Relaxed surfaces of NiPt2Sb2Sn (P63/mmc)

Miller indices refer to the conventional cell with roughly a = 4.1 Å, c = 16.0 Å. A slab's termination, or an adsorbate's site, needn't be the most stable one. Unless it was free, the lattice is the bulk crystal's, which may come from another functional.

A (10-10) slab (4 Ni, 8 Pt, 8 Sb and 4 Sn atoms), relaxed in RPBE:
24
Lattice="4.1629 0 0 0 16.3101 0 0 0 20.2887" pbc="T T F"
Sn 0 4.078 7.234
Sb 0 9.388 7.281
Sb 0 15.077 7.281
Pt 2.081 10.782 8.445
Pt 2.081 13.683 8.445
Pt 2.081 2.68 8.483
Pt 2.081 5.475 8.483
Ni 2.081 8.18 8.492
Ni 2.081 16.285 8.492
Sb 0 1.23 9.411
Sb 0 6.925 9.411
Sn 0 12.233 9.396
Sn 2.081 4.078 10.892
Sb 2.081 9.385 10.878
Sb 2.081 15.08 10.878
Ni 0 0.025 11.797
Pt 0 2.627 11.844
Pt 0 5.528 11.844
Ni 0 8.13 11.797
Pt 0 10.836 11.806
Pt 0 13.63 11.806
Sb 2.081 1.233 13.008
Sb 2.081 6.922 13.008
Sn 2.081 12.233 13.054

A (10-10) slab with H added as an adsorbate (1 H, 8 Ni, 16 Pt, 16 Sb and 8 Sn atoms), relaxed in RPBE with the first 24 atoms held:
49
Lattice="8.3259 0 0 0 16.3101 0 0 0 20.2887" pbc="T T F"
Sn 0 4.078 5.984
Sn 4.163 4.078 5.984
Sb 0 9.388 6.031
Sb 4.163 9.388 6.031
Sb 0 15.077 6.031
Sb 4.163 15.077 6.031
Pt 2.081 2.68 7.233
Pt 6.244 2.68 7.233
Pt 2.081 5.475 7.233
Pt 6.244 5.475 7.233
Ni 2.081 8.18 7.242
Ni 6.244 8.18 7.242
Pt 2.081 10.782 7.195
Pt 6.244 10.782 7.195
Pt 2.081 13.683 7.195
Pt 6.244 13.683 7.195
Ni 2.081 16.285 7.242
Ni 6.244 16.285 7.242
Sn 0 12.233 8.146
Sn 4.163 12.233 8.146
Sb 0 1.23 8.161
Sb 4.163 1.23 8.161
Sb 0 6.925 8.161
Sb 4.163 6.925 8.161
Sn 2.094 4.078 9.621
Sn 6.232 4.078 9.621
Sb 2.076 9.375 9.632
Sb 6.249 9.375 9.632
Sb 2.076 15.091 9.632
Sb 6.249 15.091 9.632
Ni 4.163 0.016 10.562
Ni 0 0.053 10.555
Pt 4.163 2.619 10.609
Pt 4.163 5.536 10.609
Ni 0 8.102 10.555
Ni 4.163 8.139 10.562
Pt 0 10.833 10.555
Pt 4.163 10.838 10.552
Pt 0 13.632 10.555
Pt 4.163 13.627 10.552
Pt 0 2.639 10.719
Pt 0 5.516 10.719
Sb 2.113 1.194 11.814
Sb 6.212 1.194 11.814
H 0 4.078 11.756
Sb 2.113 6.961 11.814
Sb 6.212 6.961 11.814
Sn 2.082 12.233 11.804
Sn 6.244 12.233 11.804

A (10-10) slab with H added as an adsorbate (1 H, 8 Ni, 16 Pt, 16 Sb and 8 Sn atoms), relaxed in RPBE with the first 24 atoms held:
49
Lattice="8.3259 0 0 0 16.3101 0 0 0 20.2887" pbc="T T F"
Sn 0 4.078 5.984
Sn 4.163 4.078 5.984
Sb 0 9.388 6.031
Sb 4.163 9.388 6.031
Sb 0 15.077 6.031
Sb 4.163 15.077 6.031
Pt 2.081 2.68 7.233
Pt 6.244 2.68 7.233
Pt 2.081 5.475 7.233
Pt 6.244 5.475 7.233
Ni 2.081 8.18 7.242
Ni 6.244 8.18 7.242
Pt 2.081 10.782 7.195
Pt 6.244 10.782 7.195
Pt 2.081 13.683 7.195
Pt 6.244 13.683 7.195
Ni 2.081 16.285 7.242
Ni 6.244 16.285 7.242
Sn 0 12.233 8.146
Sn 4.163 12.233 8.146
Sb 0 1.23 8.161
Sb 4.163 1.23 8.161
Sb 0 6.925 8.161
Sb 4.163 6.925 8.161
Sn 2.064 4.075 9.644
Sn 6.262 4.075 9.644
Sb 2.078 9.387 9.628
Sb 6.248 9.387 9.628
Sb 2.094 15.079 9.606
Sb 6.232 15.079 9.606
Pt 0 10.871 10.546
Ni 4.163 0.034 10.56
Pt 0 2.58 10.601
Pt 4.163 2.641 10.582
Pt 0 5.536 10.599
Pt 4.163 5.533 10.582
Ni 0 8.144 10.558
Ni 4.163 8.135 10.554
Pt 4.163 10.835 10.558
Pt 4.163 13.63 10.569
Pt 0 13.641 10.737
Ni 0 16.296 10.705
Sb 2.115 1.257 11.804
Sb 6.211 1.257 11.804
Sb 2.086 6.931 11.768
Sb 6.239 6.931 11.768
H 0 15.022 11.789
Sn 2.107 12.2 11.852
Sn 6.218 12.2 11.852

A (10-10) slab with H added as an adsorbate (1 H, 8 Ni, 16 Pt, 16 Sb and 8 Sn atoms), relaxed in RPBE with the first 24 atoms held:
49
Lattice="8.3259 0 0 0 16.3101 0 0 0 20.2887" pbc="T T F"
Sn 0 4.078 5.984
Sn 4.163 4.078 5.984
Sb 0 9.388 6.031
Sb 4.163 9.388 6.031
Sb 0 15.077 6.031
Sb 4.163 15.077 6.031
Pt 2.081 2.68 7.233
Pt 6.244 2.68 7.233
Pt 2.081 5.475 7.233
Pt 6.244 5.475 7.233
Ni 2.081 8.18 7.242
Ni 6.244 8.18 7.242
Pt 2.081 10.782 7.195
Pt 6.244 10.782 7.195
Pt 2.081 13.683 7.195
Pt 6.244 13.683 7.195
Ni 2.081 16.285 7.242
Ni 6.244 16.285 7.242
Sn 0 12.233 8.146
Sn 4.163 12.233 8.146
Sb 0 1.23 8.161
Sb 4.163 1.23 8.161
Sb 0 6.925 8.161
Sb 4.163 6.925 8.161
Sn 2.081 4.078 9.644
Sn 6.244 4.078 9.644
Sb 2.081 9.358 9.622
Sb 6.244 9.383 9.621
Sb 2.081 15.107 9.622
Sb 6.244 15.082 9.621
Ni 4.166 0.02 10.575
Ni 8.323 0.02 10.575
Pt 0 2.622 10.591
Pt 4.163 2.622 10.591
Pt 0 5.533 10.591
Pt 4.163 5.533 10.591
Ni 4.166 8.135 10.575
Ni 8.323 8.135 10.575
Pt 0.001 10.821 10.583
Pt 4.162 10.821 10.583
Pt 0.001 13.645 10.583
Pt 4.162 13.645 10.583
Sn 2.081 12.233 11.677
Sb 2.081 1.218 11.775
Sb 6.244 1.231 11.771
Sb 2.081 6.937 11.775
Sb 6.244 6.925 11.771
Sn 6.244 12.233 11.794
H 2.081 12.233 13.428

A (10-10) slab with S added as an adsorbate (8 Ni, 16 Pt, 1 S, 16 Sb and 8 Sn atoms), relaxed in RPBE with the first 24 atoms held:
49
Lattice="8.3259 0 0 0 16.3101 0 0 0 20.2887" pbc="T T F"
Sn 0 4.078 5.984
Sn 4.163 4.078 5.984
Sb 0 9.388 6.031
Sb 4.163 9.388 6.031
Sb 0 15.077 6.031
Sb 4.163 15.077 6.031
Pt 2.081 2.68 7.233
Pt 6.244 2.68 7.233
Pt 2.081 5.475 7.233
Pt 6.244 5.475 7.233
Ni 2.081 8.18 7.242
Ni 6.244 8.18 7.242
Pt 2.081 10.782 7.195
Pt 6.244 10.782 7.195
Pt 2.081 13.683 7.195
Pt 6.244 13.683 7.195
Ni 2.081 16.285 7.242
Ni 6.244 16.285 7.242
Sn 0 12.233 8.146
Sn 4.163 12.233 8.146
Sb 0 1.23 8.161
Sb 4.163 1.23 8.161
Sb 0 6.925 8.161
Sb 4.163 6.925 8.161
Sn 2.074 4.073 9.646
Sn 6.291 4.061 9.634
Sb 2.112 9.414 9.564
Sb 6.195 9.432 9.61
Sb 2.085 15.08 9.622
Sb 6.259 15.091 9.62
Ni 4.17 0.026 10.547
Pt 4.202 5.506 10.52
Ni 8.249 8.125 10.527
Pt 4.182 13.642 10.538
Ni 0.011 0.001 10.569
Pt 0.015 2.594 10.609
Pt 4.179 2.627 10.578
Pt 0.02 5.518 10.625
Ni 4.121 8.112 10.599
Pt 4.145 10.864 10.589
Pt 0.002 13.615 10.553
Pt 0.058 10.83 10.751
Sb 2.105 1.224 11.767
Sb 6.24 1.216 11.779
Sb 6.192 6.856 11.779
Sn 6.235 12.286 11.847
Sb 2.035 7.029 11.905
Sn 2.118 12.347 11.912
S 0.398 9.122 12.471

A (10-10) slab with S added as an adsorbate (8 Ni, 16 Pt, 1 S, 16 Sb and 8 Sn atoms), relaxed in RPBE with the first 24 atoms held:
49
Lattice="8.3259 0 0 0 16.3101 0 0 0 20.2887" pbc="T T F"
Sn 0 4.078 5.984
Sn 4.163 4.078 5.984
Sb 0 9.388 6.031
Sb 4.163 9.388 6.031
Sb 0 15.077 6.031
Sb 4.163 15.077 6.031
Pt 2.081 2.68 7.233
Pt 6.244 2.68 7.233
Pt 2.081 5.475 7.233
Pt 6.244 5.475 7.233
Ni 2.081 8.18 7.242
Ni 6.244 8.18 7.242
Pt 2.081 10.782 7.195
Pt 6.244 10.782 7.195
Pt 2.081 13.683 7.195
Pt 6.244 13.683 7.195
Ni 2.081 16.285 7.242
Ni 6.244 16.285 7.242
Sn 0 12.233 8.146
Sn 4.163 12.233 8.146
Sb 0 1.23 8.161
Sb 4.163 1.23 8.161
Sb 0 6.925 8.161
Sb 4.163 6.925 8.161
Sb 2.081 14.98 9.525
Sn 2.081 4.108 9.575
Sn 6.244 4.124 9.64
Sb 2.081 9.381 9.624
Sb 6.244 9.386 9.626
Sb 6.244 15.168 9.695
Pt 0.019 5.563 10.591
Pt 4.144 5.563 10.591
Ni 4.17 8.15 10.57
Ni 8.319 8.15 10.57
Pt 0.007 10.836 10.563
Pt 4.156 10.836 10.563
Pt 4.196 13.63 10.551
Pt 8.292 13.63 10.551
Pt 4.193 2.637 10.655
Pt 8.296 2.637 10.655
Ni 0.177 0.024 10.752
Ni 3.986 0.024 10.752
Sb 6.244 1.211 11.812
Sb 6.244 6.933 11.781
Sb 2.081 6.981 11.794
Sn 2.081 12.233 11.796
Sn 6.244 12.207 11.806
S 2.081 16.224 12.179
Sb 2.081 2.352 12.274

A (10-10) slab with S added as an adsorbate (8 Ni, 16 Pt, 1 S, 16 Sb and 8 Sn atoms), relaxed in RPBE with the first 24 atoms held:
49
Lattice="8.3259 0 0 0 16.3101 0 0 0 20.2887" pbc="T T F"
Sn 0 4.078 5.984
Sn 4.163 4.078 5.984
Sb 0 9.388 6.031
Sb 4.163 9.388 6.031
Sb 0 15.077 6.031
Sb 4.163 15.077 6.031
Pt 2.081 2.68 7.233
Pt 6.244 2.68 7.233
Pt 2.081 5.475 7.233
Pt 6.244 5.475 7.233
Ni 2.081 8.18 7.242
Ni 6.244 8.18 7.242
Pt 2.081 10.782 7.195
Pt 6.244 10.782 7.195
Pt 2.081 13.683 7.195
Pt 6.244 13.683 7.195
Ni 2.081 16.285 7.242
Ni 6.244 16.285 7.242
Sn 0 12.233 8.146
Sn 4.163 12.233 8.146
Sb 0 1.23 8.161
Sb 4.163 1.23 8.161
Sb 0 6.925 8.161
Sb 4.163 6.925 8.161
Sn 2.081 4.078 9.644
Sn 6.244 4.078 9.643
Sb 2.081 9.362 9.62
Sb 6.244 9.386 9.628
Sb 2.081 15.103 9.62
Sb 6.244 15.08 9.628
Ni 4.166 0.024 10.555
Ni 8.323 0.024 10.555
Pt 4.164 2.624 10.593
Pt 8.325 2.624 10.593
Pt 4.164 5.531 10.593
Pt 8.325 5.531 10.593
Ni 4.166 8.131 10.555
Ni 8.323 8.131 10.555
Pt 0.005 10.832 10.563
Pt 4.158 10.832 10.563
Pt 0.005 13.633 10.563
Pt 4.158 13.633 10.563
Sb 2.081 1.226 11.77
Sb 6.244 1.232 11.773
Sb 2.081 6.929 11.77
Sb 6.244 6.923 11.773
Sn 2.081 12.233 11.799
Sn 6.244 12.233 11.775
S 2.081 12.233 14.089
